Relaxed structures from a DFT study of Si at the coincidence interface of Ir(111) with Ta-terminated WC-type TaN(0001)

They can include metastable forms and reference structures, such as a clean host or a free molecule. Learned potentials proposed many of the starting structures, and made any amorphous part.

A slab (Ir96N39SiTa52, net moment 0.8 μB), relaxed in r2SCAN with the first 42 atoms held:
188
Lattice="10.8748 0 0 -5.4374 9.4178 0 0 0 34.94" pbc="T T F"
N 0.794 2.904 13.614
N 3.691 3.576 13.62
N -1.304 5.081 13.62
N 1.628 5.771 13.597
N 4.528 6.481 13.614
N -0.437 7.926 13.614
N 2.497 8.654 13.62
N 2.89 0.687 13.651
N 5.841 1.395 13.658
N 8.748 2.189 13.658
N 6.608 4.309 13.658
N -3.405 7.219 13.651
N 5.399 9.405 13.651
Ta 4.644 0.145 15.103
Ta 7.623 0.894 15.105
Ta -0.446 1.777 15.103
Ta 2.394 2.377 15.102
Ta 5.282 3.017 15.105
Ta 8.292 3.983 15.105
Ta 0.354 4.648 15.075
Ta 3.237 5.228 15.075
Ta 6.123 5.971 15.103
Ta -1.693 6.804 15.102
Ta 1.293 7.435 15.075
Ta 4.184 8.131 15.102
Ta -3.809 8.91 15.086
Ir 1.628 5.771 17.238
Ir 1.616 1.017 17.322
Ir 0.355 3.316 17.318
Ir 3.124 3.526 17.295
Ir -1.064 5.597 17.295
Ir 4.391 5.895 17.318
Ir 0.139 8.101 17.318
Ir 5.751 8.137 17.322
Ir -2.483 8.158 17.322
Ir 2.824 8.189 17.295
Ir 9.727 0.962 17.374
Ir 4.289 1.16 17.374
Ir 7.18 5.771 17.374
Ir 6.96 1.103 17.509
Ir 8.442 3.304 17.509
Ir 5.795 3.487 17.509
Si -0.469 7.944 4.617
Ta 4.545 0.25 6.482
Ta 7.477 0.931 6.501
Ta -0.463 1.664 6.504
Ta 2.448 2.423 6.507
Ta 5.384 3.129 6.515
Ta 8.299 3.805 6.509
Ta 0.368 4.574 6.494
Ta 3.32 5.287 6.509
Ta 6.221 5.996 6.515
Ta -1.743 6.708 6.481
Ta 1.244 7.456 6.476
Ta 4.177 8.185 6.507
Ta -3.796 8.908 6.501
N -0.464 7.944 7.945
N 2.868 0.707 7.974
N 5.817 1.433 7.978
N 8.733 2.143 7.967
N 0.789 2.879 7.962
N 3.716 3.603 7.975
N 6.641 4.314 7.979
N -1.304 5.028 7.971
N 1.634 5.76 7.968
N 4.566 6.494 7.975
N -3.404 7.219 7.977
N 2.483 8.678 7.971
N 5.402 9.392 7.966
Ta 0.37 4.564 9.349
Ta -1.72 6.735 9.349
Ta 1.213 7.462 9.342
Ta 4.556 0.216 9.352
Ta 7.486 0.94 9.36
Ta -0.462 1.667 9.359
Ta 2.463 2.39 9.359
Ta 5.391 3.11 9.368
Ta 8.318 3.837 9.364
Ta 3.301 5.288 9.357
Ta 6.229 6.011 9.367
Ta 4.142 8.187 9.36
Ta -3.808 8.911 9.36
N 2.887 0.696 10.798
N 5.815 1.419 10.8
N 8.738 2.151 10.8
N 0.791 2.874 10.789
N 3.72 3.59 10.794
N 6.643 4.318 10.804
N -1.307 5.049 10.789
N 1.627 5.772 10.779
N 4.556 6.496 10.794
N -3.393 7.219 10.8
N -0.463 7.943 10.783
N 2.47 8.672 10.789
N 5.395 9.397 10.799
Ta 4.565 0.208 12.228
Ta 7.494 0.943 12.236
Ta -0.461 1.677 12.231
Ta 2.466 2.384 12.227
Ta 5.39 3.103 12.238
Ta 8.312 3.845 12.237
Ta 0.37 4.57 12.212
Ta 3.297 5.282 12.214
Ta 6.219 6.008 12.233
Ta -1.723 6.738 12.223
Ta 1.216 7.461 12.209
Ta 4.142 8.189 12.227
Ta -3.808 8.91 12.234
Ir 0.256 0.257 19.609
Ir 2.977 0.299 19.609
Ir 8.369 0.262 19.647
Ir 1.656 2.651 19.619
Ir 4.362 2.689 19.647
Ir -2.409 4.945 19.648
Ir 0.295 4.965 19.613
Ir 2.992 5.02 19.614
Ir -3.785 7.34 19.609
Ir -1.087 7.307 19.619
Ir 1.597 7.329 19.614
Ir 4.317 7.356 19.619
Ir 5.65 0.263 19.651
Ir -1.049 2.59 19.651
Ir 7.066 2.631 19.712
Ir 5.721 5.043 19.651
Ir 0.289 1.833 21.84
Ir 2.995 1.85 21.842
Ir -1.069 4.182 21.845
Ir 1.645 4.199 21.836
Ir 4.355 4.228 21.845
Ir -2.447 6.549 21.842
Ir 0.261 6.543 21.836
Ir 2.983 6.569 21.836
Ir 5.71 6.578 21.839
Ir -3.808 8.91 21.831
Ir -1.111 8.901 21.84
Ir 1.603 8.902 21.846
Ir 4.342 8.912 21.843
Ir 5.696 1.848 21.861
Ir 8.432 1.835 21.861
Ir 7.074 4.211 21.861
Ir 1.631 1.061 24.075
Ir 4.345 1.056 24.072
Ir 7.065 1.058 24.069
Ir 9.792 1.062 24.072
Ir 0.275 3.416 24.067
Ir 2.99 3.416 24.066
Ir 5.705 3.42 24.069
Ir 8.43 3.416 24.068
Ir -1.09 5.769 24.066
Ir 1.629 5.771 24.057
Ir 4.345 5.776 24.067
Ir 7.063 5.776 24.071
Ir -2.451 8.124 24.075
Ir 0.267 8.121 24.067
Ir 2.987 8.127 24.066
Ir 5.707 8.128 24.075
Ir 0.272 0.277 26.282
Ir 2.989 0.275 26.281
Ir 5.707 0.275 26.278
Ir 8.427 0.277 26.276
Ir -1.087 2.632 26.278
Ir 1.633 2.632 26.279
Ir 4.348 2.631 26.276
Ir 7.067 2.632 26.276
Ir -2.449 4.987 26.276
Ir 0.272 4.985 26.276
Ir 2.989 4.988 26.276
Ir 5.706 4.988 26.278
Ir -3.809 7.341 26.282
Ir -1.09 7.337 26.279
Ir 1.628 7.339 26.276
Ir 4.346 7.343 26.279
Ir 5.708 1.846 28.448
Ir 8.427 1.847 28.448
Ir -1.088 4.2 28.448
Ir 1.633 4.201 28.448
Ir 4.35 4.202 28.448
Ir 7.068 4.202 28.448
Ir 0.27 6.554 28.448
Ir 2.989 6.557 28.448
Ir 1.629 8.911 28.448
Ir 0.272 1.848 28.451
Ir 2.992 1.845 28.452
Ir -2.45 6.554 28.451
Ir 5.706 6.556 28.451
Ir -3.808 8.91 28.453
Ir -1.088 8.908 28.451
Ir 4.349 8.913 28.452

A slab (Ir95N39SiTa52, net moment 3.9 μB), relaxed in r2SCAN with the first 42 atoms held:
187
Lattice="10.8748 0 0 -5.4374 9.4178 0 0 0 34.94" pbc="T T F"
N 0.794 2.904 13.614
N 3.691 3.576 13.62
N -1.304 5.081 13.62
N 1.628 5.771 13.597
N 4.528 6.481 13.614
N -0.437 7.926 13.614
N 2.497 8.654 13.62
N 2.89 0.687 13.651
N 5.841 1.395 13.658
N 8.748 2.189 13.658
N 6.608 4.309 13.658
N -3.405 7.219 13.651
N 5.399 9.405 13.651
Ta 4.644 0.145 15.103
Ta 7.623 0.894 15.105
Ta -0.446 1.777 15.103
Ta 2.394 2.377 15.102
Ta 5.282 3.017 15.105
Ta 8.292 3.983 15.105
Ta 0.354 4.648 15.075
Ta 3.237 5.228 15.075
Ta 6.123 5.971 15.103
Ta -1.693 6.804 15.102
Ta 1.293 7.435 15.075
Ta 4.184 8.131 15.102
Ta -3.809 8.91 15.086
Ir 1.628 5.771 17.238
Ir 1.616 1.017 17.322
Ir 0.355 3.316 17.318
Ir 3.124 3.526 17.295
Ir -1.064 5.597 17.295
Ir 4.391 5.895 17.318
Ir 0.139 8.101 17.318
Ir 5.751 8.137 17.322
Ir -2.483 8.158 17.322
Ir 2.824 8.189 17.295
Ir 9.727 0.962 17.374
Ir 4.289 1.16 17.374
Ir 7.18 5.771 17.374
Ir 6.96 1.103 17.509
Ir 8.442 3.304 17.509
Ir 5.795 3.487 17.509
Ta 4.556 0.216 6.505
Ta 7.484 0.942 6.506
Ta -0.464 1.665 6.505
Ta 2.465 2.388 6.504
Ta 5.393 3.113 6.506
Ta 8.319 3.838 6.506
Ta 0.372 4.562 6.5
Ta 3.302 5.287 6.5
Ta 6.229 6.012 6.505
Ta -1.72 6.736 6.504
Ta 1.209 7.462 6.5
Ta 4.138 8.186 6.504
Ta -3.81 8.909 6.507
N 2.883 0.697 7.97
N 5.811 1.423 7.97
N 8.739 2.149 7.97
N 0.792 2.872 7.966
N 3.72 3.595 7.966
N 6.646 4.321 7.97
N -1.302 5.046 7.966
N 1.628 5.77 7.961
N 4.557 6.495 7.966
N -3.393 7.22 7.97
N -0.464 7.944 7.966
N 2.466 8.67 7.966
N 5.394 9.394 7.97
Ta 4.557 0.215 9.36
Ta 7.486 0.942 9.361
Ta -0.463 1.667 9.36
Ta 2.465 2.388 9.357
Ta 5.393 3.112 9.361
Ta 8.318 3.84 9.361
Ta 0.372 4.564 9.351
Ta 3.301 5.286 9.351
Ta 6.227 6.012 9.36
Ta -1.72 6.737 9.357
Ta 1.211 7.462 9.351
Ta 4.139 8.187 9.357
Ta -3.809 8.91 9.362
N 2.886 0.696 10.799
N 5.815 1.421 10.799
N 8.738 2.153 10.799
N 0.792 2.873 10.789
N 3.721 3.59 10.789
N 6.643 4.319 10.799
N -1.307 5.048 10.789
N 1.628 5.77 10.778
N 4.555 6.495 10.789
N -3.395 7.218 10.799
N -0.463 7.943 10.789
N 2.47 8.673 10.789
N 5.394 9.397 10.799
Ta 4.565 0.209 12.232
Ta 7.494 0.944 12.236
Ta -0.461 1.677 12.232
Ta 2.466 2.384 12.226
Ta 5.391 3.104 12.236
Ta 8.312 3.846 12.236
Ta 0.37 4.569 12.212
Ta 3.297 5.282 12.212
Ta 6.218 6.008 12.232
Ta -1.724 6.738 12.226
Ta 1.217 7.46 12.212
Ta 4.142 8.189 12.226
Ta -3.809 8.91 12.234
Ir 0.255 0.255 19.608
Ir 2.976 0.298 19.608
Ir 5.649 0.262 19.65
Ir 8.369 0.261 19.647
Ir -1.049 2.59 19.649
Ir 1.656 2.65 19.62
Ir 4.361 2.689 19.645
Ir -2.41 4.944 19.647
Ir 0.295 4.963 19.612
Ir 2.992 5.019 19.614
Ir -3.787 7.339 19.623
Ir -1.089 7.306 19.618
Ir 1.596 7.327 19.611
Ir 4.316 7.356 19.618
Ir 7.066 2.631 19.711
Ir 5.721 5.043 19.65
Ir 0.286 1.835 21.838
Ir 2.995 1.853 21.841
Ir -1.068 4.178 21.844
Ir 1.643 4.198 21.843
Ir 4.352 4.223 21.844
Ir -2.446 6.548 21.849
Ir 0.263 6.541 21.833
Ir 2.979 6.569 21.834
Ir 5.706 6.575 21.847
Ir -3.81 8.912 21.839
Ir -1.111 8.9 21.837
Ir 1.601 8.902 21.844
Ir 4.339 8.912 21.84
Ir 5.695 1.847 21.859
Ir 8.43 1.834 21.859
Ir 7.074 4.208 21.858
Ir -1.104 5.775 24.045
Ir 4.357 5.782 24.046
Ir 1.631 1.044 24.054
Ir 4.342 1.056 24.072
Ir 7.064 1.056 24.07
Ir 9.793 1.061 24.072
Ir 0.275 3.414 24.071
Ir 2.988 3.415 24.069
Ir 5.702 3.419 24.069
Ir 8.431 3.415 24.07
Ir 1.627 5.769 24.059
Ir 7.062 5.771 24.078
Ir -2.449 8.124 24.082
Ir 0.266 8.117 24.068
Ir 2.986 8.123 24.067
Ir 5.703 8.128 24.083
Ir 0.278 0.28 26.274
Ir 2.981 0.278 26.274
Ir 5.704 0.273 26.28
Ir 8.428 0.273 26.279
Ir -1.08 2.633 26.28
Ir 1.632 2.643 26.291
Ir 4.341 2.632 26.278
Ir 7.066 2.632 26.278
Ir -2.444 4.989 26.267
Ir 0.28 4.978 26.287
Ir 2.978 4.978 26.286
Ir 5.698 4.99 26.269
Ir -3.811 7.339 26.295
Ir -1.092 7.328 26.271
Ir 1.627 7.329 26.277
Ir 4.345 7.332 26.271
Si 1.63 4.203 28.363
Ir -2.437 6.545 28.449
Ir 5.688 6.543 28.448
Ir 0.254 1.837 28.458
Ir 3.011 1.83 28.457
Ir 5.703 1.846 28.453
Ir 8.433 1.849 28.452
Ir -1.111 4.188 28.454
Ir 4.367 4.19 28.454
Ir 7.065 4.202 28.451
Ir 0.267 6.572 28.453
Ir 2.988 6.577 28.454
Ir -3.807 8.927 28.451
Ir -1.092 8.906 28.453
Ir 1.626 8.902 28.452
Ir 4.348 8.911 28.455

A slab (Ir96N39SiTa52, net moment 3.9 μB), relaxed in r2SCAN with the first 42 atoms held:
188
Lattice="10.8748 0 0 -5.4374 9.4178 0 0 0 34.94" pbc="T T F"
N 0.794 2.904 13.614
N 3.691 3.576 13.62
N -1.304 5.081 13.62
N 1.628 5.771 13.597
N 4.528 6.481 13.614
N -0.437 7.926 13.614
N 2.497 8.654 13.62
N 2.89 0.687 13.651
N 5.841 1.395 13.658
N 8.748 2.189 13.658
N 6.608 4.309 13.658
N -3.405 7.219 13.651
N 5.399 9.405 13.651
Ta 4.644 0.145 15.103
Ta 7.623 0.894 15.105
Ta -0.446 1.777 15.103
Ta 2.394 2.377 15.102
Ta 5.282 3.017 15.105
Ta 8.292 3.983 15.105
Ta 0.354 4.648 15.075
Ta 3.237 5.228 15.075
Ta 6.123 5.971 15.103
Ta -1.693 6.804 15.102
Ta 1.293 7.435 15.075
Ta 4.184 8.131 15.102
Ta -3.809 8.91 15.086
Ir 1.628 5.771 17.238
Ir 1.616 1.017 17.322
Ir 0.355 3.316 17.318
Ir 3.124 3.526 17.295
Ir -1.064 5.597 17.295
Ir 4.391 5.895 17.318
Ir 0.139 8.101 17.318
Ir 5.751 8.137 17.322
Ir -2.483 8.158 17.322
Ir 2.824 8.189 17.295
Ir 9.727 0.962 17.374
Ir 4.289 1.16 17.374
Ir 7.18 5.771 17.374
Ir 6.96 1.103 17.509
Ir 8.442 3.304 17.509
Ir 5.795 3.487 17.509
Ta 4.556 0.216 6.505
Ta 7.484 0.942 6.506
Ta -0.464 1.665 6.505
Ta 2.465 2.388 6.504
Ta 5.393 3.113 6.506
Ta 8.319 3.838 6.506
Ta 0.372 4.562 6.5
Ta 3.302 5.287 6.5
Ta 6.229 6.012 6.505
Ta -1.72 6.736 6.504
Ta 1.209 7.462 6.5
Ta 4.138 8.186 6.504
Ta -3.81 8.909 6.507
N 2.883 0.697 7.97
N 5.811 1.423 7.971
N 8.739 2.149 7.971
N 0.792 2.872 7.966
N 3.72 3.595 7.966
N 6.646 4.321 7.971
N -1.302 5.046 7.966
N 1.628 5.77 7.961
N 4.557 6.495 7.966
N -3.393 7.22 7.97
N -0.464 7.944 7.966
N 2.466 8.67 7.966
N 5.394 9.394 7.97
Ta 4.557 0.215 9.36
Ta 7.486 0.942 9.361
Ta -0.463 1.667 9.36
Ta 2.465 2.388 9.357
Ta 5.393 3.112 9.361
Ta 8.318 3.84 9.361
Ta 0.372 4.564 9.351
Ta 3.301 5.286 9.351
Ta 6.227 6.012 9.36
Ta -1.72 6.737 9.357
Ta 1.211 7.462 9.351
Ta 4.139 8.187 9.357
Ta -3.809 8.91 9.362
N 2.886 0.696 10.799
N 5.815 1.421 10.8
N 8.738 2.153 10.799
N 0.792 2.873 10.789
N 3.721 3.59 10.789
N 6.643 4.319 10.799
N -1.307 5.048 10.789
N 1.628 5.771 10.778
N 4.555 6.495 10.789
N -3.395 7.218 10.799
N -0.463 7.943 10.789
N 2.47 8.673 10.789
N 5.394 9.397 10.799
Ta 4.565 0.209 12.232
Ta 7.494 0.944 12.236
Ta -0.461 1.677 12.232
Ta 2.466 2.384 12.226
Ta 5.391 3.104 12.236
Ta 8.312 3.846 12.236
Ta 0.37 4.569 12.212
Ta 3.297 5.282 12.212
Ta 6.218 6.008 12.232
Ta -1.724 6.738 12.226
Ta 1.217 7.461 12.212
Ta 4.142 8.189 12.226
Ta -3.809 8.91 12.234
Ir 0.257 0.257 19.609
Ir 2.977 0.299 19.608
Ir 1.657 2.652 19.617
Ir 4.362 2.689 19.647
Ir -2.409 4.945 19.647
Ir 0.296 4.965 19.612
Ir 2.992 5.021 19.612
Ir 5.721 5.043 19.65
Ir -3.784 7.341 19.607
Ir -1.087 7.306 19.618
Ir 1.596 7.33 19.614
Ir 4.317 7.356 19.618
Ir 5.651 0.264 19.654
Ir 8.369 0.263 19.651
Ir -1.049 2.591 19.651
Ir 7.067 2.632 19.715
Ir 0.29 1.833 21.838
Ir 2.994 1.851 21.841
Ir -1.068 4.184 21.845
Ir 1.645 4.2 21.834
Ir 4.354 4.23 21.845
Ir 0.261 6.543 21.835
Ir -2.448 6.551 21.841
Ir 2.984 6.569 21.835
Ir 5.712 6.58 21.839
Ir -3.808 8.909 21.83
Ir -1.113 8.899 21.838
Ir 1.603 8.9 21.849
Ir 4.346 8.911 21.841
Ir 8.434 1.837 21.864
Ir 5.694 1.85 21.863
Ir 7.074 4.216 21.859
Ir 1.631 1.06 24.074
Ir 4.348 1.058 24.068
Ir 7.066 1.059 24.081
Ir 9.789 1.064 24.068
Ir 0.274 3.416 24.066
Ir 2.992 3.415 24.065
Ir 5.705 3.417 24.065
Ir 8.43 3.413 24.065
Ir -1.091 5.77 24.064
Ir 1.629 5.773 24.056
Ir 4.346 5.777 24.066
Ir 7.063 5.773 24.071
Ir -2.448 8.126 24.075
Ir 0.27 8.123 24.064
Ir 2.984 8.13 24.062
Ir 5.704 8.13 24.075
Ir 0.276 0.264 26.283
Ir 2.986 0.261 26.283
Ir 5.701 0.272 26.276
Ir 8.433 0.274 26.274
Ir -1.085 2.633 26.277
Ir 1.633 2.629 26.27
Ir 4.346 2.632 26.276
Ir 7.066 2.64 26.274
Ir -2.459 4.997 26.276
Ir 0.269 4.988 26.267
Ir 2.992 4.99 26.267
Ir 5.717 4.998 26.279
Ir -3.808 7.342 26.286
Ir -1.103 7.343 26.28
Ir 1.629 7.338 26.276
Ir 4.36 7.348 26.28
Ir 5.707 1.846 28.443
Ir 8.426 1.849 28.443
Ir 0.268 1.859 28.448
Ir 2.995 1.856 28.449
Ir -1.08 4.194 28.445
Ir 1.634 4.202 28.439
Ir 4.344 4.194 28.445
Ir 7.067 4.173 28.443
Ir 0.28 6.55 28.444
Ir 2.979 6.558 28.445
Ir -1.063 8.922 28.446
Ir 1.629 8.912 28.443
Ir 4.323 8.93 28.447
Ir -2.376 6.512 28.523
Ir 5.634 6.516 28.52
Ir -3.808 8.996 28.523
Si -3.809 7.341 30.179

A slab (Ir96N39SiTa52, net moment 3.9 μB), relaxed in r2SCAN with the first 42 atoms held:
188
Lattice="10.8748 0 0 -5.4374 9.4178 0 0 0 34.94" pbc="T T F"
N 0.794 2.904 13.614
N 3.691 3.576 13.62
N -1.304 5.081 13.62
N 1.628 5.771 13.597
N 4.528 6.481 13.614
N -0.437 7.926 13.614
N 2.497 8.654 13.62
N 2.89 0.687 13.651
N 5.841 1.395 13.658
N 8.748 2.189 13.658
N 6.608 4.309 13.658
N -3.405 7.219 13.651
N 5.399 9.405 13.651
Ta 4.644 0.145 15.103
Ta 7.623 0.894 15.105
Ta -0.446 1.777 15.103
Ta 2.394 2.377 15.102
Ta 5.282 3.017 15.105
Ta 8.292 3.983 15.105
Ta 0.354 4.648 15.075
Ta 3.237 5.228 15.075
Ta 6.123 5.971 15.103
Ta -1.693 6.804 15.102
Ta 1.293 7.435 15.075
Ta 4.184 8.131 15.102
Ta -3.809 8.91 15.086
Ir 1.628 5.771 17.238
Ir 1.616 1.017 17.322
Ir 0.355 3.316 17.318
Ir 3.124 3.526 17.295
Ir -1.064 5.597 17.295
Ir 4.391 5.895 17.318
Ir 0.139 8.101 17.318
Ir 5.751 8.137 17.322
Ir -2.483 8.158 17.322
Ir 2.824 8.189 17.295
Ir 9.727 0.962 17.374
Ir 4.289 1.16 17.374
Ir 7.18 5.771 17.374
Ir 6.96 1.103 17.509
Ir 8.442 3.304 17.509
Ir 5.795 3.487 17.509
Ta 4.556 0.216 6.505
Ta 7.484 0.942 6.506
Ta -0.464 1.665 6.505
Ta 2.465 2.388 6.504
Ta 5.393 3.113 6.506
Ta 8.319 3.838 6.506
Ta 0.372 4.562 6.5
Ta 3.302 5.287 6.5
Ta 6.229 6.012 6.506
Ta -1.72 6.736 6.504
Ta 1.209 7.462 6.5
Ta 4.138 8.186 6.504
Ta -3.81 8.909 6.507
N 2.883 0.697 7.97
N 5.812 1.423 7.97
N 8.739 2.149 7.97
N 0.792 2.872 7.966
N 3.72 3.595 7.966
N 6.646 4.321 7.97
N -1.302 5.046 7.966
N 1.628 5.77 7.961
N 4.557 6.495 7.966
N -3.393 7.22 7.97
N -0.464 7.944 7.966
N 2.466 8.67 7.966
N 5.394 9.394 7.97
Ta 4.557 0.215 9.36
Ta 7.486 0.942 9.361
Ta -0.463 1.667 9.36
Ta 2.465 2.388 9.357
Ta 5.393 3.112 9.361
Ta 8.318 3.84 9.361
Ta 0.372 4.564 9.351
Ta 3.301 5.286 9.351
Ta 6.227 6.012 9.36
Ta -1.72 6.737 9.357
Ta 1.211 7.462 9.351
Ta 4.139 8.187 9.357
Ta -3.809 8.91 9.362
N 2.886 0.696 10.799
N 5.815 1.421 10.8
N 8.738 2.153 10.799
N 0.792 2.873 10.789
N 3.721 3.59 10.789
N 6.643 4.319 10.8
N -1.307 5.048 10.789
N 1.628 5.77 10.778
N 4.556 6.495 10.789
N -3.395 7.218 10.799
N -0.463 7.943 10.789
N 2.47 8.673 10.789
N 5.394 9.397 10.799
Ta 4.565 0.209 12.232
Ta 7.494 0.944 12.236
Ta -0.461 1.677 12.232
Ta 2.466 2.384 12.226
Ta 5.391 3.104 12.236
Ta 8.312 3.846 12.236
Ta 0.37 4.569 12.212
Ta 3.297 5.282 12.212
Ta 6.218 6.008 12.232
Ta -1.724 6.738 12.226
Ta 1.217 7.46 12.212
Ta 4.142 8.189 12.226
Ta -3.809 8.91 12.234
Ir 0.257 0.258 19.608
Ir 2.977 0.299 19.608
Ir 8.369 0.262 19.646
Ir -1.048 2.592 19.649
Ir 1.657 2.653 19.617
Ir 4.362 2.689 19.646
Ir -2.408 4.947 19.646
Ir 0.296 4.967 19.617
Ir 2.992 5.021 19.613
Ir -3.783 7.341 19.607
Ir -1.087 7.309 19.625
Ir 1.597 7.33 19.619
Ir 4.317 7.357 19.617
Ir 5.652 0.265 19.65
Ir 7.067 2.633 19.712
Ir 5.722 5.043 19.65
Ir 0.29 1.834 21.838
Ir 2.996 1.853 21.84
Ir -1.07 4.181 21.844
Ir 1.649 4.198 21.834
Ir 4.359 4.228 21.848
Ir 0.261 6.546 21.849
Ir -2.45 6.551 21.84
Ir 2.988 6.57 21.834
Ir 5.711 6.579 21.837
Ir -3.808 8.912 21.83
Ir -1.112 8.906 21.838
Ir 1.604 8.908 21.844
Ir 4.343 8.914 21.841
Ir 8.433 1.838 21.858
Ir 5.696 1.854 21.863
Ir 7.073 4.212 21.863
Ir 1.625 5.775 24.049
Ir 1.634 1.063 24.074
Ir 4.345 1.057 24.071
Ir 7.067 1.06 24.068
Ir 9.792 1.064 24.07
Ir 0.276 3.417 24.067
Ir 2.99 3.417 24.066
Ir 5.706 3.422 24.082
Ir 8.432 3.417 24.069
Ir -1.086 5.773 24.058
Ir 4.346 5.779 24.067
Ir 7.065 5.779 24.071
Ir -2.451 8.127 24.076
Ir 0.268 8.118 24.06
Ir 2.989 8.13 24.066
Ir 5.708 8.128 24.074
Ir 2.986 4.992 26.248
Ir 0.274 0.279 26.273
Ir 2.997 0.283 26.282
Ir 5.708 0.272 26.251
Ir 8.421 0.285 26.276
Ir -1.093 2.637 26.278
Ir 1.642 2.637 26.279
Ir 4.359 2.639 26.294
Ir 7.057 2.64 26.294
Ir -2.443 4.991 26.25
Ir 0.273 4.988 26.276
Ir 5.707 4.978 26.296
Ir -3.809 7.334 26.282
Ir -1.089 7.339 26.28
Ir 1.629 7.341 26.276
Ir 4.349 7.335 26.279
Ir 0.274 1.852 28.445
Ir -1.09 4.205 28.439
Ir 1.636 4.207 28.439
Ir -2.448 6.554 28.443
Ir 0.27 6.556 28.444
Ir 2.988 6.556 28.439
Ir -3.805 8.912 28.447
Ir -1.083 8.911 28.442
Ir 1.627 8.914 28.439
Ir 4.349 8.914 28.445
Ir 2.963 1.83 28.454
Ir 5.712 1.816 28.538
Ir 8.46 1.83 28.45
Ir 4.322 4.22 28.537
Ir 7.097 4.219 28.537
Ir 5.707 6.595 28.453
Si 5.705 3.422 30.267
